Relaxed structures from a DFT study of these cases:
- the reaction Al(hfac)* + 2 F* → Al vacancy + AlF2(hfac)(g) at a top Al atom (originally bonded to 3 O and 3 F) on fluorinated α-Al2O3(0001), with 15.3 F per nm²
- the reaction Al* + F* + Hhfac(g) → Al(hfac)* + HF(g) at a top Al atom (originally bonded to 3 O and 3 F) on fluorinated α-Al2O3(0001), with 15.3 F per nm²
- the reaction Al* + 3 F* → Al vacancy + AlF3(g) at a top Al atom (originally bonded to 3 O and 3 F) on fluorinated α-Al2O3(0001), with 15.3 F per nm²
- the reaction Al* + 3 F* + Hhfac(g) → Al vacancy + AlF2(hfac)(g) + HF(g) at a top Al atom (originally bonded to 3 O and 3 F) on fluorinated α-Al2O3(0001), with 15.3 F per nm²
- a top Al atom (originally bonded to 3 O and 3 F) carrying 1 hfac (the surface has 1 F fewer) on fluorinated α-Al2O3(0001), with 15.3 F per nm²

They can include metastable forms and reference structures, such as a clean host or a free molecule. Learned potentials proposed many of the starting structures, and made any amorphous part.

A slab (Al42C5F47HO44), relaxed in r2SCAN+rVV10 with the first 28 atoms held:
139
Lattice="12.5758 0 0 -6.2879 10.891 0 0 0 25" pbc="T T F"
F 10.91 0.639 6
F 1.387 1.123 6.001
F 3.873 1.349 6.001
F 6.419 2.195 6.001
F 9.472 2.679 6
F -0.618 2.905 6
F 1.928 3.751 6
F 4.981 4.235 6
F 7.466 4.461 6
F -2.563 5.307 6
F 0.489 5.791 6
F 2.975 6.017 6
F 5.521 6.863 6
F -4.002 7.347 6
F -1.516 7.573 6
F 1.03 8.419 6.001
F 4.082 8.903 6
F 6.568 9.129 6
F -3.462 9.975 6
F -0.409 10.459 6
F 2.077 10.684 6
Al 5.391 1.038 6.824
Al 0.899 2.593 6.824
Al 8.984 4.149 6.824
Al 4.492 5.705 6.824
Al 0.001 7.261 6.824
Al -4.491 8.817 6.824
Al 3.594 10.373 6.824
Al 6.29 3.634 7.148
Al 1.801 5.188 7.145
Al -2.699 6.742 7.147
Al 0.898 9.851 7.146
Al 2.671 0.51 7.161
Al 10.799 2.057 7.161
Al 5.396 8.32 7.165
O 9.571 0.93 8.038
O 2.314 2.134 8.044
O 6.98 7.827 8.042
O 4.281 0.079 8.074
O 6.771 0.55 8.076
O -0.2 1.639 8.086
O 5.129 2.483 8.068
O 7.873 3.188 8.077
O 10.37 3.662 8.079
O 0.634 4.052 8.056
O 3.387 4.753 8.065
O 5.88 5.216 8.07
O 8.708 5.582 8.069
O -1.112 6.304 8.068
O 1.385 6.786 8.069
O 4.216 7.146 8.072
O -3.1 8.322 8.061
O -0.282 8.709 8.076
O 2.464 9.41 8.068
O 4.968 9.894 8.084
O -4.774 10.249 8.082
Al 8.083 1.551 8.862
Al 3.609 3.127 8.864
Al -0.885 4.671 8.86
Al 7.185 6.22 8.876
Al 2.698 7.782 8.873
Al -1.816 9.33 8.869
Al 6.283 10.881 9.13
Al 5.406 1.038 9.412
Al 0.931 2.58 9.389
Al 8.98 4.15 9.425
Al 4.494 5.712 9.428
Al -0.008 7.27 9.428
Al -4.531 8.81 9.404
Al 3.593 10.372 9.399
O 11.1 0.512 10.182
O 1.159 1.003 10.205
O 3.901 1.687 10.226
O -0.58 3.259 10.21
O 2.219 3.605 10.235
O -2.289 5.147 10.244
O 2.963 6.332 10.242
O 5.797 6.702 10.249
O 8.296 7.172 10.238
O 3.784 8.74 10.241
O 6.574 9.383 10.22
O -3.207 9.814 10.221
O 8.35 0.103 10.264
O 6.707 2.035 10.253
O 9.208 2.5 10.276
O 4.711 4.079 10.256
O 7.467 4.769 10.257
O 0.208 5.643 10.251
O -1.53 7.9 10.256
O 1.286 8.264 10.267
O -0.714 10.32 10.286
Al 2.667 0.572 10.974
Al 10.88 2.067 10.966
Al 5.416 8.372 11.107
Al 6.295 3.63 11.168
Al 1.791 5.183 11.154
Al -2.713 6.735 11.153
Al 0.875 9.845 11.178
Al 8.099 1.537 11.455
Al 3.584 3.107 11.471
Al -0.911 4.672 11.462
Al 7.163 6.247 11.473
Al 2.704 7.769 11.465
Al -1.856 9.346 11.473
F -1.944 3.462 12.243
F 2.525 1.913 12.263
F 5.101 2.789 12.318
F 7.629 2.981 12.335
F 0.595 4.351 12.315
F 3.086 4.554 12.333
F 6.176 5.059 12.332
F 8.675 5.921 12.322
F -1.411 6.117 12.327
F 1.678 6.615 12.321
F 4.222 7.457 12.29
F 6.676 7.729 12.324
F -2.853 8.165 12.315
F 2.19 9.223 12.344
F -2.578 10.735 12.329
F 7.103 0.402 12.353
F 9.695 1.08 12.409
F -0.545 1.534 12.371
F -0.347 9.082 12.353
F 4.996 9.723 12.387
Al 11.233 0.29 13.239
O -6.05 10.844 14.143
O 10.267 0.202 14.748
F -3.982 9.181 14.886
C -5.907 10.45 15.33
F 2.583 0.326 15.578
C -4.454 10.12 15.703
C 4.354 10.677 15.898
C 5.639 10.326 16.266
F 2.263 9.77 16.454
C 3.204 10.599 16.907
F -4.359 9.681 16.964
F 8.952 0.919 17.07
H 5.846 9.985 17.267
F 3.621 10.159 18.099

A slab (Al42C5F47HO44), relaxed in r2SCAN+rVV10 with the first 28 atoms held:
139
Lattice="12.5758 0 0 -6.2879 10.891 0 0 0 25" pbc="T T F"
F 10.91 0.639 6
F 1.387 1.123 6.001
F 3.873 1.349 6.001
F 6.419 2.195 6.001
F 9.472 2.679 6
F -0.618 2.905 6
F 1.928 3.751 6
F 4.981 4.235 6
F 7.466 4.461 6
F -2.563 5.307 6
F 0.489 5.791 6
F 2.975 6.017 6
F 5.521 6.863 6
F -4.002 7.347 6
F -1.516 7.573 6
F 1.03 8.419 6.001
F 4.082 8.903 6
F 6.568 9.129 6
F -3.462 9.975 6
F -0.409 10.459 6
F 2.077 10.684 6
Al 5.391 1.038 6.824
Al 0.899 2.593 6.824
Al 8.984 4.149 6.824
Al 4.492 5.705 6.824
Al 0.001 7.261 6.824
Al -4.491 8.817 6.824
Al 3.594 10.373 6.824
Al 6.29 3.634 7.148
Al 1.801 5.188 7.145
Al -2.699 6.742 7.147
Al 0.898 9.851 7.146
Al 2.671 0.51 7.161
Al 10.799 2.057 7.162
Al 5.396 8.32 7.165
O 9.571 0.93 8.037
O 2.314 2.134 8.044
O 6.981 7.827 8.041
O 4.281 0.079 8.073
O 6.771 0.55 8.075
O -0.2 1.639 8.086
O 5.129 2.483 8.067
O 7.873 3.188 8.077
O 10.37 3.661 8.08
O 0.633 4.052 8.057
O 3.387 4.753 8.065
O 5.88 5.216 8.071
O 8.709 5.582 8.069
O -1.112 6.304 8.069
O 1.385 6.785 8.069
O 4.216 7.146 8.071
O -3.099 8.322 8.061
O -0.282 8.709 8.076
O 2.464 9.41 8.068
O 4.967 9.894 8.084
O -4.773 10.249 8.081
Al 8.083 1.551 8.86
Al 3.609 3.128 8.864
Al -0.885 4.67 8.861
Al 7.186 6.22 8.875
Al 2.698 7.782 8.872
Al -1.816 9.33 8.87
Al 6.282 10.88 9.131
Al 5.405 1.038 9.411
Al 0.93 2.579 9.39
Al 8.981 4.148 9.426
Al 4.494 5.713 9.428
Al -0.008 7.269 9.429
Al -4.53 8.81 9.403
Al 3.592 10.373 9.399
O 11.098 0.511 10.183
O 1.158 1.003 10.207
O 3.901 1.688 10.225
O -0.578 3.254 10.216
O 2.218 3.606 10.235
O -2.288 5.145 10.246
O 2.964 6.333 10.242
O 5.797 6.703 10.249
O 8.297 7.172 10.239
O 3.784 8.741 10.241
O 6.575 9.381 10.216
O -3.207 9.813 10.221
O 8.348 0.104 10.262
O 6.704 2.038 10.251
O 9.208 2.5 10.277
O 4.71 4.08 10.255
O 7.466 4.77 10.257
O 0.208 5.641 10.251
O -1.53 7.899 10.257
O 1.286 8.264 10.267
O -0.714 10.319 10.285
Al 2.667 0.572 10.973
Al 10.883 2.062 10.976
Al 5.418 8.374 11.105
Al 6.292 3.633 11.168
Al 1.791 5.183 11.154
Al -2.712 6.735 11.155
Al 0.874 9.845 11.176
Al 8.089 1.542 11.449
Al 3.582 3.108 11.47
Al -0.91 4.67 11.464
Al 7.164 6.248 11.473
Al 2.704 7.77 11.464
Al -1.855 9.346 11.474
F -1.938 3.457 12.248
F 7.097 0.403 12.349
F 2.524 1.913 12.262
F 5.1 2.791 12.317
F 7.623 2.984 12.334
F 0.597 4.352 12.316
F 3.087 4.556 12.332
F 6.174 5.062 12.331
F 8.675 5.921 12.323
F -1.411 6.115 12.328
F 1.678 6.617 12.321
F 4.22 7.462 12.293
F 6.677 7.729 12.325
F -2.851 8.165 12.317
F 2.193 9.226 12.342
F -2.575 10.736 12.327
F 9.67 1.092 12.407
F -0.575 1.496 12.407
F -0.345 9.082 12.353
F 5.019 9.724 12.377
Al 11.153 0.268 13.261
O -6.228 10.855 14.312
O 3.745 10.863 14.641
F -4.187 9.068 14.868
C 6.376 10.159 15.365
C 4.005 10.179 15.687
F 1.892 9.163 15.781
C -4.783 9.783 15.819
F 2.217 0 16.036
C 5.258 9.756 16.096
C 2.757 9.859 16.516
F 8.461 0.106 16.903
F -4.803 9.064 16.948
H 5.371 9.17 16.993
F 3.06 9.148 17.608

A slab (Al42C5F47HO44), relaxed in r2SCAN+rVV10 with the first 28 atoms held:
139
Lattice="12.5758 0 0 -6.2879 10.891 0 0 0 25" pbc="T T F"
F 10.91 0.639 6
F 1.387 1.123 6.001
F 3.873 1.349 6.001
F 6.419 2.195 6.001
F 9.472 2.679 6
F -0.618 2.905 6
F 1.928 3.751 6
F 4.981 4.235 6
F 7.466 4.461 6
F -2.563 5.307 6
F 0.489 5.791 6
F 2.975 6.017 6
F 5.521 6.863 6
F -4.002 7.347 6
F -1.516 7.573 6
F 1.03 8.419 6.001
F 4.082 8.903 6
F 6.568 9.129 6
F -3.462 9.975 6
F -0.409 10.459 6
F 2.077 10.684 6
Al 5.391 1.038 6.824
Al 0.899 2.593 6.824
Al 8.984 4.149 6.824
Al 4.492 5.705 6.824
Al 0.001 7.261 6.824
Al -4.491 8.817 6.824
Al 3.594 10.373 6.824
Al 2.694 0.518 7.157
Al 10.782 2.074 7.155
Al 6.288 3.631 7.151
Al 1.797 5.186 7.152
Al -2.694 6.743 7.151
Al 5.39 8.299 7.153
Al 0.9 9.854 7.15
O 4.277 0.076 8.067
O 6.778 0.557 8.063
O 9.607 0.924 8.066
O -0.205 1.626 8.08
O 2.283 2.105 8.075
O 5.112 2.48 8.065
O 7.872 3.188 8.063
O 10.372 3.667 8.062
O 0.624 4.032 8.062
O 3.381 4.742 8.065
O 5.88 5.224 8.061
O 8.705 5.593 8.062
O -1.111 6.299 8.059
O 1.388 6.781 8.062
O 4.213 7.148 8.061
O 6.973 7.862 8.067
O -3.104 8.341 8.067
O -0.275 8.704 8.059
O 2.484 9.413 8.063
O 4.984 9.889 8.073
O -4.77 10.262 8.079
Al 8.084 1.556 8.877
Al 3.593 3.11 8.884
Al -0.893 4.667 8.873
Al 7.184 6.228 8.875
Al 2.695 7.78 8.877
Al -1.79 9.335 8.876
Al 6.285 10.885 8.905
Al 5.386 1.041 9.426
Al 0.904 2.581 9.439
Al 8.98 4.151 9.418
Al 4.489 5.706 9.42
Al 0.002 7.262 9.417
Al -4.487 8.825 9.435
Al 3.594 10.374 9.425
O 8.36 0.114 10.236
O 11.194 0.479 10.249
O 3.872 1.675 10.246
O 6.695 2.04 10.239
O 9.191 2.517 10.23
O -0.623 3.22 10.235
O 2.207 3.594 10.241
O 4.709 4.078 10.238
O 7.463 4.782 10.236
O -2.288 5.15 10.23
O 0.209 5.63 10.225
O 2.967 6.339 10.233
O 5.794 6.707 10.227
O 8.296 7.185 10.233
O -1.519 7.896 10.223
O 1.307 8.265 10.234
O 3.804 8.741 10.237
O -0.68 10.295 10.23
O 1.122 0.949 10.306
O 6.578 9.455 10.278
O -3.194 9.829 10.269
Al 10.766 2.077 11.143
Al -2.695 6.74 11.145
Al 2.713 0.531 11.211
Al 6.292 3.634 11.159
Al 1.792 5.191 11.154
Al 5.375 8.294 11.157
Al 0.902 9.855 11.156
Al 8.078 1.557 11.472
Al 3.605 3.135 11.477
Al -0.905 4.671 11.465
Al 7.184 6.223 11.466
Al 2.686 7.778 11.472
Al -1.783 9.338 11.464
Al 6.29 10.885 11.528
F 7.051 0.401 12.304
F 9.593 1.241 12.295
F -0.517 1.486 12.32
F 2.602 1.98 12.328
F 5.117 2.809 12.31
F 7.604 3.028 12.305
F -1.942 3.516 12.29
F 0.612 4.362 12.275
F 3.111 4.604 12.298
F 6.159 5.071 12.304
F 8.699 5.918 12.301
F -1.386 6.14 12.296
F 1.65 6.63 12.298
F 4.196 7.457 12.304
F 6.666 7.681 12.287
F -2.815 8.175 12.271
F -0.275 9.016 12.301
F 2.211 9.252 12.304
F 5.221 9.732 12.318
F -2.224 10.832 12.293
O -4.796 10.622 12.578
C -4.754 10.667 13.951
F -4.516 8.3 14.209
O 1.104 3.053 14.409
F -2.739 9.515 14.473
C -4.072 9.475 14.645
C 0.489 2.064 14.688
C 1.054 0.702 14.782
F 10.811 1.244 14.839
F -1.465 3.381 15.069
C -0.935 2.189 15.3
H 1.119 0.424 15.829
F -4.277 9.494 15.973
F -0.828 2.02 16.635

A slab (Al42C5F47HO44), relaxed in r2SCAN+rVV10 with the first 28 atoms held:
139
Lattice="12.5758 0 0 -6.2879 10.891 0 0 0 25" pbc="T T F"
F 10.91 0.639 6
F 1.387 1.123 6.001
F 3.873 1.349 6.001
F 6.419 2.195 6.001
F 9.472 2.679 6
F -0.618 2.905 6
F 1.928 3.751 6
F 4.981 4.235 6
F 7.466 4.461 6
F -2.563 5.307 6
F 0.489 5.791 6
F 2.975 6.017 6
F 5.521 6.863 6
F -4.002 7.347 6
F -1.516 7.573 6
F 1.03 8.419 6.001
F 4.082 8.903 6
F 6.568 9.129 6
F -3.462 9.975 6
F -0.409 10.459 6
F 2.077 10.684 6
Al 5.391 1.038 6.824
Al 0.899 2.593 6.824
Al 8.984 4.149 6.824
Al 4.492 5.705 6.824
Al 0.001 7.261 6.824
Al -4.491 8.817 6.824
Al 3.594 10.373 6.824
Al 6.29 3.634 7.148
Al 1.8 5.188 7.145
Al -2.699 6.742 7.147
Al 0.898 9.851 7.146
Al 2.671 0.51 7.161
Al 10.799 2.056 7.162
Al 5.396 8.32 7.165
O 9.571 0.93 8.037
O 2.313 2.134 8.044
O 6.981 7.826 8.04
O 4.281 0.079 8.073
O 6.771 0.55 8.075
O -0.2 1.638 8.087
O 5.128 2.483 8.067
O 7.873 3.188 8.077
O 10.371 3.661 8.081
O 0.633 4.052 8.058
O 3.387 4.753 8.065
O 5.88 5.216 8.071
O 8.709 5.581 8.069
O -1.111 6.303 8.069
O 1.385 6.785 8.069
O 4.216 7.146 8.072
O -3.099 8.321 8.061
O -0.282 8.709 8.075
O 2.464 9.411 8.068
O 4.967 9.894 8.084
O -4.773 10.249 8.081
Al 8.083 1.551 8.859
Al 3.608 3.128 8.864
Al -0.885 4.67 8.862
Al 7.186 6.219 8.875
Al 2.698 7.782 8.872
Al -1.815 9.33 8.869
Al 6.282 10.88 9.132
Al 5.403 1.038 9.41
Al 0.93 2.579 9.391
Al 8.982 4.146 9.427
Al 4.495 5.714 9.428
Al -0.008 7.268 9.428
Al -4.528 8.809 9.402
Al 3.592 10.373 9.398
O 11.096 0.51 10.185
O 1.156 1.003 10.209
O 3.9 1.688 10.225
O 6.702 2.039 10.249
O -0.577 3.252 10.22
O 2.218 3.606 10.235
O -2.288 5.144 10.246
O 2.965 6.334 10.244
O 5.797 6.703 10.25
O 8.298 7.171 10.238
O 3.786 8.742 10.242
O 6.577 9.38 10.213
O -3.207 9.813 10.221
O 8.346 0.105 10.261
O 9.208 2.499 10.279
O 4.709 4.081 10.254
O 7.466 4.77 10.256
O 0.208 5.641 10.252
O -1.53 7.898 10.257
O 1.286 8.264 10.265
O -0.715 10.319 10.283
Al 2.666 0.572 10.974
Al 10.885 2.06 10.982
Al 5.421 8.376 11.106
Al 6.29 3.634 11.167
Al 1.792 5.184 11.156
Al -2.711 6.734 11.155
Al 0.872 9.845 11.173
Al 8.081 1.543 11.447
Al 3.581 3.108 11.471
Al -0.908 4.669 11.465
Al 7.165 6.247 11.472
Al 2.705 7.771 11.463
Al -1.855 9.345 11.474
F 7.088 0.404 12.345
F 2.523 1.913 12.262
F 5.098 2.792 12.317
F 7.619 2.986 12.333
F -1.935 3.456 12.251
F 0.599 4.354 12.317
F 3.087 4.556 12.332
F 6.172 5.063 12.331
F 8.676 5.919 12.322
F -1.411 6.115 12.328
F 1.68 6.62 12.323
F 4.22 7.471 12.299
F 6.679 7.726 12.326
F -2.852 8.164 12.316
F 2.194 9.231 12.334
F -2.575 10.736 12.325
F 9.648 1.099 12.419
F -0.601 1.474 12.426
F -0.344 9.08 12.351
F 5.051 9.727 12.376
Al 11.097 0.254 13.274
O 12.51 0.008 14.42
O 3.614 10.676 14.549
F -4.182 9.268 14.892
F 1.843 8.662 15.269
C 6.233 10.051 15.361
C 3.853 9.851 15.491
C 5.109 9.45 15.922
C -4.937 9.735 15.885
C 2.583 9.317 16.162
F -4.375 10.849 16.363
F 1.869 10.336 16.648
H 5.21 8.735 16.72
F -4.969 8.824 16.864
F 2.873 8.484 17.169

A molecule (AlC5F8HO2), relaxed in r2SCAN+rVV10:
17
AlC5F8HO2
Al -2.38 0.053 0.085
F -3.16 -0.288 1.484
F -3.224 0.433 -1.266
O -1.119 1.323 0.386
C 0.136 1.162 0.302
C 0.938 2.433 0.61
F 2.255 2.225 0.512
F 0.598 3.399 -0.247
F 0.667 2.847 1.849
C 0.794 -0.017 -0.031
C 0.062 -1.167 -0.307
C 0.784 -2.471 -0.67
F 2.112 -2.318 -0.684
F 0.477 -3.418 0.221
F 0.393 -2.881 -1.878
O -1.201 -1.275 -0.292
H 1.87 -0.04 -0.074
